Relaxed structures: Pm-3m NdHg(111) on P42/mnm ZnSb2O6(101)

4 cells of NdHg(111) on 2 of ZnSb2O6(101), with [1-21] along [010]; the film is strained by +0.3% and −3.2% in the plane and +1.6% along its normal. The learned potential PET-MAD placed the film on the substrate, for up to three pairs of terminations. DFT then relaxed up to 6 Å on each side of the interface, with the rest of the substrate held and the rest of the film rigid, and the same atoms of each slab alone.

The interface (24 Hg, 24 Nd, 120 O, 40 Sb and 20 Zn atoms), relaxed in r2SCAN+rVV10:
228
Lattice="9.3351 0 0 0 10.4047 0 0 0 50.4" pbc="T T F"
O 4.125 0.26 7.636
O 8.793 0.26 7.636
O 1.108 3.724 7.796
O 5.776 3.724 7.796
Zn 0.16 2.076 8.04
Zn 4.827 2.076 8.04
O 3.808 7.934 8.987
O 8.476 7.934 8.987
O 3.279 2.698 9.206
O 7.947 2.698 9.206
Sb 2.13 4.41 9.247
Sb 6.797 4.41 9.247
Sb 4.586 9.723 9.21
Sb 9.254 9.723 9.21
O 1.391 6.194 9.253
O 6.059 6.194 9.253
O 1.143 0.91 9.384
O 5.811 0.91 9.384
O 3.724 5.131 10.23
O 8.392 5.131 10.23
Sb 4.66 6.895 10.459
Sb 9.328 6.895 10.459
O 0.959 8.677 10.577
O 5.626 8.677 10.577
O 3.366 10.377 10.568
O 8.034 10.377 10.568
Sb 2.384 1.681 10.668
Sb 7.052 1.681 10.668
O 1.4 3.418 10.771
O 6.067 3.418 10.771
O 3.275 7.452 11.83
O 7.943 7.452 11.83
O 3.745 2.321 11.92
O 8.413 2.321 11.92
Zn 4.654 4.18 11.999
Zn 9.322 4.18 11.999
O 0.921 5.992 12.021
O 5.588 5.992 12.021
Zn 2.319 9.288 11.975
Zn 6.987 9.288 11.975
O 1.42 0.755 12.124
O 6.088 0.755 12.124
O 3.21 4.779 13.256
O 7.878 4.779 13.256
O 3.774 9.972 13.279
O 8.441 9.972 13.279
Sb 0 1.361 13.362
Sb 4.668 1.361 13.362
Sb 2.334 6.563 13.362
Sb 7.001 6.563 13.362
O 0.93 3.102 13.529
O 5.598 3.102 13.529
O 1.404 8.304 13.529
O 6.071 8.304 13.529
O 3.264 2.036 14.594
O 7.931 2.036 14.594
O 3.737 7.238 14.594
O 8.405 7.238 14.594
Sb 2.334 3.777 14.761
Sb 7.001 3.777 14.761
Sb 0 8.979 14.761
Sb 4.668 8.979 14.761
O 0.885 0.365 14.852
O 5.552 0.365 14.852
O 1.449 5.567 14.852
O 6.117 5.567 14.852
O 3.737 4.361 16.038
O 8.405 4.361 16.038
O 3.264 9.564 16.038
O 7.931 9.564 16.038
Zn 2.334 1.015 16.147
Zn 7.001 1.015 16.147
Zn 0 6.217 16.147
Zn 4.668 6.217 16.147
O 1.404 2.87 16.256
O 6.071 2.87 16.256
O 0.93 8.073 16.256
O 5.598 8.073 16.256
O 3.783 1.665 17.442
O 8.45 1.665 17.442
O 3.218 6.867 17.442
O 7.886 6.867 17.442
Sb 0 3.455 17.534
Sb 4.668 3.455 17.534
Sb 2.334 8.657 17.534
Sb 7.001 8.657 17.534
O 0.93 5.196 17.7
O 5.598 5.196 17.7
O 1.404 10.398 17.7
O 6.071 10.398 17.7
O 3.264 4.13 18.766
O 7.931 4.13 18.766
O 3.737 9.332 18.766
O 8.405 9.332 18.766
Sb 0 0.668 18.932
Sb 4.668 0.668 18.932
Sb 2.334 5.871 18.932
Sb 7.001 5.871 18.932
O 0.885 2.458 19.024
O 5.552 2.458 19.024
O 1.449 7.661 19.024
O 6.117 7.661 19.024
O 3.264 1.253 20.21
O 7.931 1.253 20.21
O 3.737 6.455 20.21
O 8.405 6.455 20.21
Zn 2.334 3.109 20.319
Zn 7.001 3.109 20.319
Zn 0 8.311 20.319
Zn 4.668 8.311 20.319
O 1.404 4.964 20.428
O 6.071 4.964 20.428
O 0.93 10.166 20.428
O 5.598 10.166 20.428
O 3.783 3.759 21.614
O 8.45 3.759 21.614
O 3.218 8.961 21.614
O 7.886 8.961 21.614
Sb 2.334 0.346 21.705
Sb 7.001 0.346 21.705
Sb 0 5.549 21.705
Sb 4.668 5.549 21.705
O 1.404 2.087 21.872
O 6.071 2.087 21.872
O 0.93 7.29 21.872
O 5.598 7.29 21.872
O 3.737 1.021 22.937
O 8.405 1.021 22.937
O 3.264 6.224 22.937
O 7.931 6.224 22.937
Sb 0.011 2.765 23.088
Sb 4.68 2.772 23.088
Sb 2.32 7.971 23.104
Sb 6.988 7.969 23.085
O 0.876 4.56 23.207
O 5.569 4.554 23.182
O 1.444 9.763 23.203
O 6.101 9.752 23.187
O 7.956 3.317 24.384
O 3.265 3.39 24.351
Zn 7.12 5.194 24.443
O 8.349 8.582 24.425
Zn 4.585 10.397 24.443
Zn 9.271 0.029 24.493
Zn 2.357 5.236 24.482
O 3.692 8.541 24.467
O 5.573 1.812 24.6
O 0.918 1.867 24.639
O 6.056 7.014 24.568
O 1.393 7.057 24.622
O 6.068 4.199 25.833
O 3.164 0.721 25.918
Sb 6.971 2.416 25.855
Sb 2.318 2.537 25.852
Sb 0.003 7.728 25.89
Sb 4.764 7.667 25.888
O 1.05 9.43 25.915
O 5.673 9.418 25.895
O 7.943 0.664 26.032
O 1.383 4.273 26
O 8.477 5.942 25.953
O 3.773 5.94 26.19
O 3.708 3.247 27.036
O 8.228 3.257 27.143
O 5.861 6.826 27.317
O 8.227 8.559 27.321
Sb 2.232 10.105 27.34
Sb 5.093 4.83 27.375
Sb 0.073 4.875 27.39
O 3.599 8.45 27.351
Sb 6.741 10.037 27.408
O 6.142 1.664 27.483
O 0.987 7.026 27.472
O 1.481 1.877 27.614
Zn 2.788 6.759 28.103
Nd 8.732 1.775 28.894
Nd 3.159 2.949 29.189
O 3.044 5.207 29.239
Zn 6.215 7.287 29.201
O 7.912 6.296 29.531
Nd 0.009 8.081 29.455
O 2.318 7.864 29.912
Nd 3.974 9.408 29.973
O 8.48 10.168 29.981
Hg 5.995 2.378 31.08
Hg 0.801 3.435 31.262
Nd 2.878 6.128 31.284
Hg 1.435 0.383 31.357
Nd 7.574 5.111 31.371
Hg 5.686 7.577 31.732
Nd 7.599 10.185 32.05
Nd 3.39 2.18 32.626
Hg 9.227 7.39 33.04
Hg 4.902 4.842 33.439
Hg 4.583 9.799 33.414
Hg 9.279 2.066 33.681
Nd 1.374 4.896 34.438
Nd 1.498 9.772 34.413
Nd 6.256 2.206 34.613
Nd 6.241 7.375 34.672
Hg 3.084 2.168 35.611
Hg 7.752 4.769 35.611
Hg 3.084 7.37 35.611
Hg 7.752 9.972 35.611
Nd 9.307 2.168 36.725
Nd 4.64 4.769 36.725
Nd 9.307 7.37 36.725
Nd 4.64 9.972 36.725
Hg 6.218 2.166 37.961
Hg 1.55 4.767 37.961
Hg 6.218 7.368 37.961
Hg 1.55 9.97 37.961
Nd 3.135 2.16 39.059
Nd 7.802 4.761 39.059
Nd 3.135 7.362 39.059
Nd 7.802 9.963 39.059
Hg 0.052 2.154 40.3
Hg 4.72 4.755 40.3
Hg 0.052 7.356 40.3
Hg 4.72 9.957 40.3
Nd 6.298 2.151 41.437
Nd 1.631 4.752 41.437
Nd 6.298 7.353 41.437
Nd 1.631 9.955 41.437
Hg 3.245 2.15 42.332
Hg 7.912 4.751 42.332
Hg 3.245 7.352 42.332
Hg 7.912 9.953 42.332

The strained slab of Pm-3m NdHg(111) alone (24 Hg and 24 Nd atoms), relaxed in r2SCAN+rVV10:
48
Lattice="9.3351 0 0 0 10.4047 0 0 0 25.6" pbc="T T F"
Nd 0.039 2.23 7.01
Nd 4.639 4.809 7.005
Nd 0.016 7.429 7.006
Nd 4.64 10.039 7.006
Hg 6.275 2.223 7.713
Hg 6.248 7.425 7.749
Hg 1.577 4.837 7.834
Hg 1.575 10.024 7.834
Nd 3.171 2.227 9.113
Nd 7.777 4.82 9.066
Nd 3.16 7.431 9.101
Nd 7.778 10.031 9.064
Hg 0.031 2.224 10.126
Hg 4.716 4.837 10.126
Hg 0.029 7.427 10.117
Hg 4.718 10.025 10.127
Nd 6.298 2.229 11.304
Nd 1.612 4.829 11.322
Nd 6.303 7.431 11.321
Nd 1.613 10.029 11.323
Hg 3.216 2.228 12.34
Hg 7.884 4.829 12.34
Hg 3.216 7.43 12.34
Hg 7.884 10.031 12.34
Nd 0.104 2.228 13.454
Nd 4.772 4.829 13.454
Nd 0.104 7.43 13.454
Nd 4.772 10.031 13.454
Hg 6.35 2.226 14.69
Hg 1.682 4.827 14.69
Hg 6.35 7.428 14.69
Hg 1.682 10.029 14.69
Nd 3.267 2.22 15.789
Nd 7.934 4.821 15.789
Nd 3.267 7.422 15.789
Nd 7.934 10.023 15.789
Hg 0.184 2.214 17.029
Hg 4.852 4.815 17.029
Hg 0.184 7.416 17.029
Hg 4.852 10.017 17.029
Nd 6.43 2.211 18.166
Nd 1.763 4.812 18.166
Nd 6.43 7.413 18.166
Nd 1.763 10.014 18.166
Hg 3.377 2.21 19.061
Hg 8.044 4.811 19.061
Hg 3.377 7.412 19.061
Hg 8.044 10.013 19.061

The interface (24 Hg, 24 Nd, 120 O, 40 Sb and 20 Zn atoms), relaxed in r2SCAN+rVV10:
228
Lattice="9.3351 0 0 0 10.4047 0 0 0 48" pbc="T T F"
O 4.125 0.26 6.556
O 8.793 0.26 6.556
O 1.108 3.724 6.715
O 5.776 3.724 6.715
Zn 0.16 2.076 6.96
Zn 4.827 2.076 6.96
O 3.808 7.934 7.907
O 8.476 7.934 7.907
O 3.279 2.698 8.125
O 7.947 2.698 8.125
Sb 4.586 9.723 8.13
Sb 9.254 9.723 8.13
Sb 2.13 4.41 8.167
Sb 6.797 4.41 8.167
O 1.391 6.194 8.172
O 6.059 6.194 8.172
O 1.143 0.91 8.304
O 5.811 0.91 8.304
O 3.724 5.131 9.15
O 8.392 5.131 9.15
Sb 4.66 6.895 9.379
Sb 9.328 6.895 9.379
O 0.959 8.677 9.496
O 5.626 8.677 9.496
O 3.366 10.377 9.488
O 8.034 10.377 9.488
Sb 2.384 1.681 9.588
Sb 7.052 1.681 9.588
O 1.4 3.418 9.691
O 6.067 3.418 9.691
O 3.275 7.452 10.75
O 7.943 7.452 10.75
O 3.745 2.321 10.84
O 8.413 2.321 10.84
Zn 4.654 4.18 10.919
Zn 9.322 4.18 10.919
O 0.921 5.992 10.94
O 5.588 5.992 10.94
Zn 2.319 9.288 10.894
Zn 6.987 9.288 10.894
O 1.42 0.755 11.044
O 6.088 0.755 11.044
O 3.21 4.779 12.175
O 7.878 4.779 12.175
O 3.774 9.972 12.199
O 8.441 9.972 12.199
Sb 0 1.361 12.282
Sb 4.668 1.361 12.282
Sb 2.334 6.563 12.282
Sb 7.001 6.563 12.282
O 0.93 3.102 12.449
O 5.598 3.102 12.449
O 1.404 8.304 12.449
O 6.071 8.304 12.449
O 3.264 2.036 13.514
O 7.931 2.036 13.514
O 3.737 7.238 13.514
O 8.405 7.238 13.514
Sb 2.334 3.777 13.68
Sb 7.001 3.777 13.68
Sb 0 8.979 13.68
Sb 4.668 8.979 13.68
O 0.885 0.365 13.772
O 5.552 0.365 13.772
O 1.449 5.567 13.772
O 6.117 5.567 13.772
O 3.737 4.361 14.958
O 8.405 4.361 14.958
O 3.264 9.564 14.958
O 7.931 9.564 14.958
Zn 2.334 1.015 15.067
Zn 7.001 1.015 15.067
Zn 0 6.217 15.067
Zn 4.668 6.217 15.067
O 1.404 2.87 15.176
O 6.071 2.87 15.176
O 0.93 8.073 15.176
O 5.598 8.073 15.176
O 3.783 1.665 16.362
O 8.45 1.665 16.362
O 3.218 6.867 16.362
O 7.886 6.867 16.362
Sb 0 3.455 16.453
Sb 4.668 3.455 16.453
Sb 2.334 8.657 16.453
Sb 7.001 8.657 16.453
O 0.93 5.196 16.62
O 5.598 5.196 16.62
O 1.404 10.398 16.62
O 6.071 10.398 16.62
O 3.264 4.13 17.685
O 7.931 4.13 17.685
O 3.737 9.332 17.685
O 8.405 9.332 17.685
Sb 0 0.668 17.852
Sb 4.668 0.668 17.852
O 0.885 2.458 17.943
O 5.552 2.458 17.943
Sb 2.334 5.871 17.852
Sb 7.001 5.871 17.852
O 1.449 7.661 17.943
O 6.117 7.661 17.943
O 3.264 1.253 19.129
O 7.931 1.253 19.129
O 3.737 6.455 19.129
O 8.405 6.455 19.129
Zn 2.334 3.109 19.238
Zn 7.001 3.109 19.238
Zn 0 8.311 19.238
Zn 4.668 8.311 19.238
O 1.404 4.964 19.348
O 6.071 4.964 19.348
O 0.93 10.166 19.348
O 5.598 10.166 19.348
O 3.783 3.759 20.534
O 8.45 3.759 20.534
O 3.218 8.961 20.534
O 7.886 8.961 20.534
Sb 2.334 0.346 20.625
Sb 7.001 0.346 20.625
Sb 0 5.549 20.625
Sb 4.668 5.549 20.625
O 1.404 2.087 20.792
O 6.071 2.087 20.792
O 0.93 7.29 20.792
O 5.598 7.29 20.792
O 3.737 1.021 21.857
O 8.405 1.021 21.857
O 3.264 6.224 21.857
O 7.931 6.224 21.857
Sb 9.314 2.74 22.017
Sb 4.653 2.762 22.011
Sb 2.32 7.964 22.021
Sb 7.028 7.968 22.041
O 0.83 4.546 22.146
O 5.557 4.538 22.15
O 1.433 9.746 22.134
O 6.139 9.757 22.13
O 3.177 3.335 23.222
Zn 7.135 5.155 23.301
O 3.733 8.556 23.287
Zn 4.749 0.008 23.394
Zn 2.252 5.181 23.37
O 8.378 8.525 23.436
O 0.884 1.794 23.48
O 7.955 3.347 23.461
O 6.067 6.973 23.457
Zn 9.283 10.346 23.476
O 5.551 1.943 23.575
O 1.436 7.06 23.574
O 3.197 0.586 24.541
O 3.778 5.732 24.565
O 8.463 5.872 24.646
O 7.829 0.646 24.691
Sb 2.296 2.364 24.692
Sb 4.672 7.57 24.679
Sb 6.981 2.352 24.886
Sb 0.049 7.559 24.929
O 5.627 9.311 24.935
O 1.334 4.066 25.039
O 0.924 9.334 25.16
O 6.173 4.1 25.577
O 3.696 2.926 25.904
O 5.566 6.635 26.126
O 3.361 8.076 26.057
Sb 2.579 10.039 26.137
O 1.376 1.425 26.174
Sb 4.222 4.763 26.207
Zn 7.334 5.796 26.208
O 5.984 1.486 26.377
O 7.985 7.886 26.378
Sb 6.857 9.976 26.378
O 0.983 6.714 26.569
O 8.294 2.731 26.733
Sb 0.417 4.39 26.787
Zn 2.15 7.791 27.678
O 5.407 9.363 27.656
Nd 0.181 0.899 28.026
Nd 6.386 3.237 28.039
O 6.967 5.531 28.18
Nd 5.155 7.256 28.317
O 0.705 9.105 28.282
Nd 8.756 7.266 28.555
Hg 2.267 3.393 28.846
Hg 3.838 0.688 29.284
O 3.115 7.496 29.268
Hg 6.765 10.168 29.461
Hg 4.633 4.742 30.544
Hg 1.149 5.007 30.998
Hg 6.203 2.163 31.109
Hg 1.488 10.167 31.054
Hg 6.457 7.714 31.166
Nd 3.142 7.474 31.475
Nd 2.985 2.372 31.724
Nd 7.574 4.888 31.815
Nd 7.925 10.222 32.19
Hg 0.036 7.475 32.942
Hg 4.62 10.121 32.967
Hg 0.047 2.471 33.225
Hg 4.549 4.95 33.486
Nd 6.215 2.361 34.242
Nd 1.547 4.962 34.242
Nd 6.215 7.563 34.242
Nd 1.547 10.164 34.242
Hg 3.103 2.361 35.356
Hg 7.771 4.962 35.356
Hg 3.103 7.563 35.356
Hg 7.771 10.164 35.356
Nd 0.035 2.355 36.526
Nd 4.703 4.956 36.526
Nd 0.035 7.558 36.526
Nd 4.703 10.159 36.526
Hg 6.282 2.354 37.843
Hg 1.615 4.955 37.843
Hg 6.282 7.557 37.843
Hg 1.615 10.158 37.843
Nd 3.219 2.345 38.923
Nd 7.886 4.947 38.923
Nd 3.219 7.548 38.923
Nd 7.886 10.149 38.923
Hg 0.142 2.338 40.23
Hg 4.81 4.939 40.23
Hg 0.142 7.54 40.23
Hg 4.81 10.141 40.23
Nd 6.404 2.332 41.158
Nd 1.736 4.933 41.158
Nd 6.404 7.535 41.158
Nd 1.736 10.136 41.158

The strained slab of Pm-3m NdHg(111) alone (24 Hg and 24 Nd atoms), relaxed in r2SCAN+rVV10:
48
Lattice="9.3351 0 0 0 10.4047 0 0 0 25.6" pbc="T T F"
Hg 2.906 2.319 6.943
Hg 7.571 4.919 6.943
Hg 2.903 7.521 6.943
Hg 7.574 10.123 6.943
Nd 9.181 2.32 7.777
Nd 4.511 4.921 7.779
Nd 9.177 7.52 7.78
Nd 4.513 10.121 7.775
Hg 6.088 2.319 8.78
Hg 1.42 4.92 8.788
Hg 6.086 7.521 8.79
Hg 1.421 10.122 8.784
Nd 2.974 2.318 10.03
Nd 7.638 4.918 10.03
Nd 2.97 7.522 10.029
Nd 7.639 10.124 10.03
Hg 9.215 2.318 11.056
Hg 4.546 4.92 11.053
Hg 9.213 7.519 11.055
Hg 4.547 10.119 11.053
Nd 6.111 2.317 12.173
Nd 1.444 4.918 12.173
Nd 6.111 7.519 12.173
Nd 1.444 10.12 12.173
Hg 2.999 2.317 13.287
Hg 7.667 4.918 13.287
Hg 2.999 7.519 13.287
Hg 7.667 10.12 13.287
Nd 9.267 2.311 14.457
Nd 4.599 4.912 14.457
Nd 9.267 7.513 14.457
Nd 4.599 10.114 14.457
Hg 6.179 2.31 15.774
Hg 1.511 4.911 15.774
Hg 6.179 7.512 15.774
Hg 1.511 10.113 15.774
Nd 3.115 2.301 16.854
Nd 7.783 4.902 16.854
Nd 3.115 7.503 16.854
Nd 7.783 10.105 16.854
Hg 0.038 2.293 18.161
Hg 4.706 4.894 18.161
Hg 0.038 7.496 18.161
Hg 4.706 10.097 18.161
Nd 6.3 2.288 19.089
Nd 1.633 4.889 19.089
Nd 6.3 7.49 19.089
Nd 1.633 10.091 19.089
